Relaxed structures from a DFT study of interstitial Re in Re2Al (I4/mmm)

They can include metastable forms and reference structures, such as a clean host or a free molecule. Learned potentials proposed many of the starting structures, and made any amorphous part.

A periodic cell (Al32Re65), relaxed in r2SCAN:
97
Lattice="0 -11.9363 0 -11.9363 0 0 -5.9681 -5.9681 -9.5668" pbc="T T T"
Al -8.951 -17.852 -9.518
Al -8.951 -11.985 -9.518
Al -17.853 -8.951 -9.518
Al -11.986 -8.951 -9.518
Al -8.951 -8.951 -9.446
Re -16.479 -16.478 -8.101
Re -13.36 -16.478 -8.101
Re -16.479 -13.359 -8.101
Re -13.36 -13.36 -8.101
Re -10.437 -16.393 -7.946
Re -7.465 -16.393 -7.946
Re -10.437 -13.444 -7.946
Re -7.465 -13.444 -7.946
Re -16.394 -10.437 -7.946
Re -13.445 -10.437 -7.946
Re -10.444 -10.443 -7.928
Re -7.459 -10.443 -7.928
Re -16.394 -7.465 -7.946
Re -13.445 -7.465 -7.946
Re -10.444 -7.458 -7.928
Re -7.459 -7.458 -7.928
Re -14.92 -14.919 -7.045
Re -11.98 -14.919 -6.42
Re -8.951 -14.919 -6.382
Re -5.923 -14.919 -6.42
Re -14.919 -11.979 -6.42
Re -11.925 -11.925 -6.433
Re -8.951 -11.945 -6.395
Re -5.977 -11.925 -6.433
Re -14.919 -8.951 -6.382
Re -11.946 -8.951 -6.395
Re -8.951 -8.951 -6.386
Re -5.957 -8.951 -6.395
Re -11.925 -5.977 -6.433
Re -8.952 -5.956 -6.395
Re -5.978 -5.977 -6.433
Re -14.92 -5.922 -6.42
Re -14.919 -14.919 -4.785
Al -10.454 -13.437 -4.786
Al -7.449 -13.437 -4.786
Al -13.226 -13.225 -4.786
Al -4.677 -13.225 -4.786
Al -13.438 -10.454 -4.786
Al -4.465 -10.454 -4.786
Al -10.446 -10.445 -4.786
Al -7.457 -10.445 -4.786
Al -10.446 -7.456 -4.786
Al -7.457 -7.456 -4.786
Al -13.438 -7.448 -4.786
Al -4.465 -7.448 -4.786
Al -13.226 -4.676 -4.786
Al -4.677 -4.676 -4.786
Al -10.454 -4.464 -4.786
Al -7.449 -4.464 -4.786
Re -2.983 -11.979 -3.151
Re -8.951 -11.945 -3.177
Re -11.946 -8.951 -3.177
Re -8.951 -8.951 -3.185
Re -5.957 -8.951 -3.177
Re -2.983 -8.951 -3.189
Re -8.951 -5.956 -3.177
Re -2.983 -5.922 -3.151
Re -11.98 -2.982 -3.151
Re -8.951 -2.982 -3.189
Re -5.923 -2.982 -3.151
Re -11.925 -11.925 -3.139
Re -5.977 -11.925 -3.139
Re -11.925 -5.977 -3.139
Re -5.977 -5.977 -3.139
Re -2.983 -2.982 -2.525
Re -10.444 -10.443 -1.643
Re -7.459 -10.443 -1.644
Re -4.458 -10.437 -1.626
Re -1.509 -10.437 -1.626
Re -10.444 -7.458 -1.643
Re -7.459 -7.458 -1.643
Re -4.458 -7.465 -1.626
Re -1.509 -7.465 -1.626
Re -10.437 -4.457 -1.626
Re -7.465 -4.457 -1.626
Re -10.437 -1.508 -1.626
Re -7.465 -1.508 -1.626
Re -4.543 -4.542 -1.471
Re -1.424 -4.542 -1.471
Re -4.543 -1.423 -1.471
Re -1.424 -1.423 -1.471
Al -8.951 -8.951 -0.125
Al -5.917 -8.951 -0.053
Al -0.05 -8.951 -0.053
Al -8.951 -5.916 -0.053
Al -8.951 -0.049 -0.053
Al -11.935 -11.935 -0.002
Al -5.967 -11.934 -0.002
Al -2.983 -8.951 -0.002
Al -11.935 -5.967 -0.002
Al -5.967 -5.967 -0.002
Al -8.951 -2.983 -0.002

A periodic cell (Al32Re65), relaxed in r2SCAN:
97
Lattice="0 -11.9363 0 -11.9363 0 0 -5.9681 -5.9681 -9.5668" pbc="T T T"
Al -11.952 -14.908 -9.558
Al -8.964 -14.891 -9.556
Al -14.908 -11.952 -9.558
Al -8.987 -12.004 -9.551
Al -14.892 -8.964 -9.556
Al -12.004 -8.986 -9.551
Al -17.862 -17.862 -9.548
Al -9.023 -17.731 -9.535
Al -11.961 -11.961 -9.548
Al -17.733 -9.022 -9.535
Al -9.316 -9.316 -9.383
Re -16.407 -16.407 -7.956
Re -13.44 -16.41 -7.957
Re -7.439 -16.396 -7.97
Re -13.451 -13.45 -7.961
Re -16.41 -13.439 -7.957
Re -7.456 -10.477 -7.992
Re -10.478 -7.455 -7.992
Re -16.397 -7.439 -7.97
Re -7.412 -7.411 -7.973
Re -10.466 -16.392 -7.945
Re -10.451 -13.441 -7.919
Re -7.459 -13.43 -7.943
Re -16.393 -10.465 -7.945
Re -13.441 -10.45 -7.919
Re -13.431 -7.459 -7.943
Re -10.532 -10.531 -7.843
Re -8.867 -8.866 -6.512
Re -14.927 -14.927 -6.399
Re -11.959 -14.937 -6.385
Re -8.932 -14.941 -6.41
Re -5.959 -14.924 -6.398
Re -14.938 -11.958 -6.385
Re -11.986 -11.985 -6.382
Re -8.92 -11.942 -6.363
Re -5.968 -11.938 -6.412
Re -14.942 -8.932 -6.41
Re -11.943 -8.92 -6.363
Re -5.957 -8.947 -6.436
Re -14.924 -5.958 -6.398
Re -11.939 -5.967 -6.412
Re -8.947 -5.956 -6.436
Re -5.947 -5.947 -6.394
Al -10.082 -10.081 -4.972
Al -10.376 -13.601 -4.82
Al -13.472 -13.472 -4.807
Al -7.426 -13.45 -4.786
Al -4.484 -13.448 -4.779
Al -13.602 -10.374 -4.82
Al -7.394 -10.411 -4.804
Al -4.506 -10.434 -4.798
Al -13.451 -7.425 -4.786
Al -10.411 -7.393 -4.804
Al -7.437 -7.436 -4.807
Al -4.49 -7.445 -4.797
Al -13.448 -4.484 -4.779
Al -10.434 -4.506 -4.799
Al -7.446 -4.489 -4.797
Al -4.455 -4.455 -4.76
Re -11.506 -11.504 -3.936
Re -8.903 -11.91 -3.236
Re -5.97 -11.937 -3.161
Re -11.911 -8.902 -3.236
Re -5.969 -8.939 -3.172
Re -3.024 -8.924 -3.193
Re -11.938 -5.969 -3.161
Re -8.94 -5.969 -3.172
Re -5.981 -5.98 -3.186
Re -2.989 -5.968 -3.166
Re -8.925 -3.023 -3.194
Re -5.968 -2.988 -3.166
Re -3.085 -11.922 -3.117
Re -8.905 -8.905 -3.146
Re -11.922 -3.085 -3.117
Re -2.974 -2.974 -3.13
Re -12.682 -12.684 -2.394
Re -10.456 -10.455 -1.658
Re -1.508 -10.345 -1.672
Re -10.345 -1.508 -1.671
Re -7.462 -10.44 -1.622
Re -4.505 -10.406 -1.595
Re -10.441 -7.461 -1.622
Re -4.49 -7.46 -1.616
Re -1.492 -7.46 -1.628
Re -7.45 -7.449 -1.602
Re -10.406 -4.505 -1.595
Re -7.461 -4.49 -1.616
Re -4.525 -4.524 -1.642
Re -1.519 -4.527 -1.552
Re -7.46 -1.492 -1.627
Re -4.528 -1.519 -1.552
Re -1.926 -1.924 -0.852
Al -8.946 -11.917 -0.009
Al -6.004 -11.915 -0.002
Al -8.975 -8.974 -0.028
Al -11.918 -8.946 -0.009
Al -11.915 -6.004 -0.002

A periodic cell (Al32Re65), relaxed in r2SCAN:
97
Lattice="0 -11.9363 0 -11.9363 0 0 -5.9681 -5.9681 -9.5668" pbc="T T T"
Al -14.909 -11.963 -9.557
Al -8.976 -11.963 -9.557
Al -5.974 -11.965 -9.566
Al -11.942 -11.949 -9.558
Al -14.849 -17.795 -9.533
Al -9.035 -17.796 -9.533
Al -5.974 -17.84 -9.466
Al -14.793 -9.118 -9.453
Al -9.092 -9.118 -9.454
Al -5.974 -9.021 -9.543
Re -16.411 -16.387 -7.96
Re -13.418 -16.398 -7.955
Re -10.467 -16.398 -7.955
Re -7.473 -16.387 -7.96
Re -13.448 -13.459 -7.975
Re -10.437 -13.459 -7.974
Re -16.421 -13.446 -7.955
Re -7.463 -13.446 -7.955
Re -16.431 -10.485 -7.952
Re -7.454 -10.485 -7.951
Re -16.41 -7.448 -8.021
Re -13.405 -7.446 -7.975
Re -10.479 -7.446 -7.975
Re -7.475 -7.448 -8.021
Re -13.412 -10.462 -7.921
Re -10.473 -10.462 -7.921
Re -11.943 -11.964 -6.49
Re -14.992 -8.883 -6.489
Re -8.892 -8.883 -6.489
Re -5.974 -8.94 -6.45
Re -14.922 -14.923 -6.399
Re -11.942 -14.921 -6.394
Re -8.963 -14.923 -6.399
Re -5.974 -14.925 -6.396
Re -14.946 -11.972 -6.416
Re -8.938 -11.972 -6.415
Re -5.974 -11.954 -6.395
Re -11.942 -8.934 -6.363
Re -14.931 -5.963 -6.431
Re -11.942 -5.965 -6.402
Re -8.954 -5.963 -6.431
Re -5.974 -5.969 -6.436
Al -13.806 -10.206 -4.937
Al -10.078 -10.205 -4.937
Al -13.405 -13.511 -4.753
Al -10.48 -13.511 -4.753
Al -7.471 -13.451 -4.78
Al -4.478 -13.451 -4.78
Al -7.429 -10.431 -4.803
Al -4.519 -10.432 -4.803
Al -13.467 -7.407 -4.803
Al -10.418 -7.407 -4.803
Al -7.445 -7.436 -4.807
Al -4.503 -7.436 -4.807
Al -13.448 -4.488 -4.794
Al -10.437 -4.488 -4.794
Al -7.463 -4.491 -4.801
Al -4.486 -4.491 -4.801
Re -11.942 -11.276 -4.094
Re -8.973 -11.927 -3.204
Re -5.974 -11.935 -3.199
Re -2.975 -11.927 -3.204
Re -11.942 -8.852 -3.207
Re -8.925 -8.907 -3.154
Re -5.974 -8.936 -3.184
Re -3.023 -8.907 -3.154
Re -11.942 -5.962 -3.151
Re -8.949 -5.972 -3.164
Re -5.974 -5.984 -3.18
Re -3 -5.972 -3.165
Re -8.935 -3.03 -3.188
Re -5.974 -3.002 -3.183
Re -3.013 -3.03 -3.188
Re -11.942 -3.096 -3.095
Re -11.942 -12.635 -2.336
Re -10.466 -10.441 -1.655
Re -7.462 -10.442 -1.656
Re -4.486 -10.443 -1.656
Re -1.482 -10.442 -1.655
Re -7.443 -1.483 -1.65
Re -4.505 -1.483 -1.65
Re -10.447 -7.453 -1.612
Re -7.453 -7.459 -1.61
Re -4.495 -7.459 -1.61
Re -1.501 -7.453 -1.612
Re -10.414 -4.511 -1.56
Re -7.441 -4.501 -1.625
Re -4.507 -4.501 -1.625
Re -1.535 -4.511 -1.56
Re -10.112 -1.676 -1.328
Re -1.836 -1.677 -1.328
Al -5.974 -11.919 -0.03
Al -11.942 -8.954 -0.018
Al -8.962 -8.963 -0.026
Al -5.974 -8.965 -0.02
Al -2.986 -8.962 -0.026
Al -5.974 -2.986 -0.014

A periodic cell (Al32Re65), relaxed in r2SCAN:
97
Lattice="0 -11.9363 0 -11.9363 0 0 -5.9681 -5.9681 -9.5668" pbc="T T T"
Al -14.924 -11.942 -9.551
Al -11.937 -11.945 -9.558
Al -8.949 -11.943 -9.551
Al -5.969 -11.934 -9.56
Al -11.937 -5.966 -9.564
Al -11.937 -14.899 -9.548
Re -16.074 -16.593 -8.25
Re -7.799 -16.593 -8.249
Re -16.41 -10.433 -7.965
Re -13.416 -10.439 -7.968
Re -10.458 -10.439 -7.968
Re -7.464 -10.433 -7.966
Re -16.376 -7.491 -8.018
Re -13.404 -7.481 -7.953
Re -10.469 -7.481 -7.953
Re -7.497 -7.491 -8.018
Re -13.406 -16.399 -7.928
Re -10.467 -16.399 -7.928
Re -16.429 -13.422 -7.922
Re -13.425 -13.422 -7.922
Re -10.449 -13.423 -7.922
Re -7.445 -13.422 -7.922
Re -5.968 -15.615 -7.242
Re -5.969 -6.076 -6.482
Re -14.936 -14.908 -6.374
Re -11.937 -14.915 -6.378
Re -8.938 -14.908 -6.374
Re -14.888 -11.887 -6.424
Re -11.937 -11.916 -6.394
Re -8.986 -11.887 -6.424
Re -5.969 -11.832 -6.371
Re -14.911 -8.952 -6.413
Re -11.937 -8.964 -6.397
Re -8.962 -8.952 -6.413
Re -5.969 -8.942 -6.426
Re -14.898 -6.01 -6.389
Re -11.937 -5.982 -6.395
Re -8.976 -6.01 -6.39
Re -5.97 -14.256 -5.484
Al -13.392 -13.412 -4.774
Al -10.482 -13.411 -4.774
Al -13.408 -10.416 -4.771
Al -10.466 -10.416 -4.771
Al -7.493 -10.387 -4.775
Al -4.444 -10.387 -4.775
Al -13.425 -7.471 -4.777
Al -10.448 -7.471 -4.777
Al -7.474 -7.468 -4.784
Al -4.463 -7.468 -4.784
Al -7.431 -4.555 -4.825
Al -4.506 -4.555 -4.825
Al -13.433 -4.495 -4.798
Al -10.44 -4.495 -4.798
Al -7.833 -13.185 -4.641
Al -4.105 -13.186 -4.641
Re -5.969 -11.914 -3.215
Re -5.969 -8.945 -3.176
Re -11.937 -5.969 -3.182
Re -8.948 -5.967 -3.179
Re -5.968 -5.965 -3.184
Re -2.989 -5.967 -3.179
Re -11.937 -2.997 -3.183
Re -8.973 -3.015 -3.163
Re -2.965 -3.015 -3.162
Re -11.937 -11.92 -3.127
Re -9.019 -11.863 -3.089
Re -2.919 -11.863 -3.089
Re -11.937 -8.949 -3.142
Re -8.957 -8.943 -3.147
Re -2.98 -8.943 -3.147
Re -5.968 -3.008 -3.088
Re -7.438 -1.506 -1.657
Re -4.499 -1.505 -1.657
Re -10.436 -10.428 -1.556
Re -7.432 -10.426 -1.603
Re -4.505 -10.426 -1.603
Re -1.501 -10.428 -1.557
Re -10.438 -7.431 -1.618
Re -7.444 -7.442 -1.623
Re -4.493 -7.442 -1.623
Re -1.5 -7.431 -1.618
Re -10.447 -4.49 -1.623
Re -7.474 -4.503 -1.604
Re -4.463 -4.503 -1.603
Re -1.49 -4.49 -1.623
Re -10.457 -1.529 -1.626
Re -1.48 -1.529 -1.626
Al -11.937 -8.884 -0.111
Al -8.819 -0.162 -0.124
Al -3.118 -0.161 -0.124
Al -8.876 -8.839 -0.045
Al -3.061 -8.839 -0.044
Al -11.937 -3.009 -0.012
Al -8.935 -3.007 -0.021
Al -5.969 -2.993 -0.02
Al -3.002 -3.007 -0.021
Al -11.937 -0.065 -0.035

A periodic cell (Al32Re65), relaxed in r2SCAN:
97
Lattice="0 -11.9363 0 -11.9363 0 0 -5.9681 -5.9681 -9.5668" pbc="T T T"
Al -5.977 -14.878 -9.517
Al -5.977 -9.01 -9.517
Al -14.879 -5.976 -9.517
Al -9.011 -5.976 -9.517
Al -5.977 -5.976 -9.445
Re -13.504 -13.503 -8.099
Re -10.386 -13.503 -8.1
Re -13.504 -10.385 -8.099
Re -10.386 -10.385 -8.1
Re -16.421 -16.42 -7.927
Re -13.419 -16.426 -7.945
Re -10.47 -16.426 -7.945
Re -7.469 -16.42 -7.927
Re -16.427 -13.418 -7.945
Re -7.463 -13.418 -7.945
Re -16.427 -10.47 -7.945
Re -7.463 -10.47 -7.945
Re -16.421 -7.468 -7.927
Re -13.419 -7.462 -7.945
Re -10.47 -7.462 -7.945
Re -7.469 -7.468 -7.927
Re -11.945 -11.944 -7.045
Re -14.939 -14.938 -6.432
Re -11.945 -14.884 -6.419
Re -8.951 -14.938 -6.432
Re -5.977 -14.918 -6.394
Re -14.884 -11.944 -6.419
Re -9.005 -11.944 -6.419
Re -5.977 -11.944 -6.381
Re -11.945 -9.004 -6.419
Re -5.977 -8.97 -6.394
Re -14.939 -8.95 -6.432
Re -8.951 -8.95 -6.432
Re -14.919 -5.976 -6.394
Re -11.945 -5.976 -6.381
Re -8.971 -5.976 -6.394
Re -5.977 -5.976 -6.385
Al -13.638 -13.638 -4.785
Al -10.251 -13.638 -4.785
Al -7.48 -13.426 -4.785
Al -4.474 -13.425 -4.785
Re -11.945 -11.944 -4.785
Al -7.48 -10.462 -4.785
Al -4.474 -10.462 -4.785
Al -13.639 -10.25 -4.785
Al -10.251 -10.25 -4.785
Al -13.426 -7.479 -4.785
Al -10.463 -7.479 -4.785
Al -7.471 -7.471 -4.785
Al -4.482 -7.471 -4.785
Al -13.426 -4.473 -4.785
Al -10.463 -4.473 -4.785
Al -7.471 -4.481 -4.785
Al -4.482 -4.481 -4.785
Re -9.005 -11.944 -3.151
Re -5.977 -11.944 -3.188
Re -2.948 -11.944 -3.15
Re -11.945 -9.004 -3.15
Re -5.977 -8.97 -3.176
Re -11.945 -5.976 -3.188
Re -8.971 -5.976 -3.176
Re -5.977 -5.976 -3.184
Re -2.982 -5.976 -3.176
Re -5.977 -2.982 -3.176
Re -11.945 -2.947 -3.15
Re -8.951 -8.95 -3.137
Re -3.003 -8.95 -3.138
Re -8.951 -3.002 -3.138
Re -3.003 -3.002 -3.138
Re -11.945 -11.944 -2.525
Re -7.463 -10.47 -1.625
Re -4.491 -10.47 -1.625
Re -10.47 -7.462 -1.625
Re -7.469 -7.468 -1.642
Re -4.485 -7.468 -1.642
Re -1.483 -7.462 -1.625
Re -10.47 -4.49 -1.625
Re -7.469 -4.484 -1.642
Re -4.484 -4.484 -1.642
Re -1.483 -4.49 -1.625
Re -7.463 -1.482 -1.625
Re -4.491 -1.482 -1.625
Re -10.386 -10.385 -1.47
Re -1.568 -10.385 -1.47
Re -10.386 -1.567 -1.47
Re -1.568 -1.567 -1.47
Al -5.977 -9.01 -0.052
Al -9.011 -5.976 -0.052
Al -5.977 -5.976 -0.124
Al -2.942 -5.976 -0.052
Al -5.977 -2.941 -0.052
Al -8.961 -8.96 -0.001
Al -2.993 -8.96 -0.001
Al -0.009 -5.976 -0.001
Al -8.961 -2.992 -0.001
Al -2.993 -2.992 -0.001
Al -5.977 -0.008 -0.001

A periodic cell (Al32Re65), relaxed in r2SCAN:
97
Lattice="0 -11.9363 0 -11.9363 0 0 -5.9681 -5.9681 -9.5668" pbc="T T T"
Al -14.89 -17.88 -9.557
Al -14.904 -14.913 -9.558
Al -14.89 -11.947 -9.557
Al -17.734 -17.764 -9.454
Al -9.058 -17.82 -9.533
Al -17.735 -12.062 -9.454
Al -9.057 -12.006 -9.534
Al -17.832 -8.945 -9.543
Al -9.013 -8.945 -9.466
Re -13.394 -16.419 -7.975
Re -10.455 -16.389 -7.955
Re -7.471 -16.376 -7.976
Re -7.471 -13.45 -7.976
Re -13.394 -13.408 -7.975
Re -10.455 -13.438 -7.955
Re -16.368 -10.425 -7.952
Re -13.407 -10.434 -7.955
Re -10.465 -10.444 -7.96
Re -7.469 -10.446 -8.021
Re -16.368 -7.465 -7.952
Re -13.407 -7.456 -7.955
Re -10.466 -7.446 -7.96
Re -7.469 -7.444 -8.021
Re -16.391 -16.383 -7.921
Re -16.391 -13.444 -7.921
Re -14.889 -14.913 -6.491
Re -6.034 -11.863 -6.489
Re -5.977 -8.945 -6.451
Re -6.034 -6.027 -6.489
Re -11.932 -14.913 -6.394
Re -8.951 -14.913 -6.402
Re -5.982 -14.913 -6.364
Re -14.881 -11.909 -6.416
Re -11.93 -11.934 -6.399
Re -8.954 -11.925 -6.431
Re -14.899 -8.945 -6.396
Re -11.928 -8.945 -6.397
Re -8.948 -8.945 -6.436
Re -14.881 -5.981 -6.416
Re -11.93 -5.956 -6.399
Re -8.954 -5.966 -6.431
Al -4.711 -13.049 -4.937
Al -4.711 -4.841 -4.937
Al -13.342 -13.451 -4.753
Al -10.428 -13.408 -4.794
Al -7.51 -13.389 -4.803
Al -13.402 -10.442 -4.78
Al -10.426 -10.434 -4.801
Al -7.48 -10.416 -4.807
Al -4.485 -10.4 -4.804
Al -10.426 -7.457 -4.801
Al -7.48 -7.474 -4.807
Al -4.485 -7.49 -4.804
Al -13.402 -7.448 -4.78
Al -10.428 -4.482 -4.794
Al -7.51 -4.501 -4.803
Al -13.342 -4.439 -4.753
Re -3.641 -2.977 -4.094
Re -11.887 -11.906 -3.188
Re -8.944 -11.92 -3.165
Re -6.009 -11.897 -3.154
Re -2.989 -11.944 -3.204
Re -11.915 -8.945 -3.183
Re -8.933 -8.945 -3.181
Re -5.981 -8.945 -3.185
Re -2.981 -8.945 -3.2
Re -11.886 -5.984 -3.189
Re -8.944 -5.971 -3.165
Re -6.009 -5.994 -3.154
Re -2.989 -5.946 -3.204
Re -8.955 -2.977 -3.152
Re -6.065 -2.977 -3.207
Re -11.82 -2.977 -3.096
Re -2.282 -2.976 -2.336
Re -4.474 -10.433 -1.656
Re -1.497 -10.415 -1.65
Re -4.474 -7.457 -1.656
Re -1.497 -7.476 -1.65
Re -4.475 -4.453 -1.656
Re -4.475 -1.501 -1.656
Re -10.416 -10.412 -1.625
Re -7.457 -10.424 -1.61
Re -10.416 -7.478 -1.626
Re -7.457 -7.466 -1.61
Re -10.406 -4.506 -1.56
Re -7.464 -4.472 -1.613
Re -7.464 -1.482 -1.613
Re -10.406 -1.448 -1.56
Re -1.304 -4.807 -1.329
Re -1.304 -1.146 -1.328
Al -5.954 -11.933 -0.027
Al -11.93 -8.945 -0.014
Al -5.951 -8.945 -0.021
Al -2.998 -8.945 -0.03
Al -5.954 -5.957 -0.027
Al -8.919 -2.977 0.001
Al -5.963 -2.977 -0.018
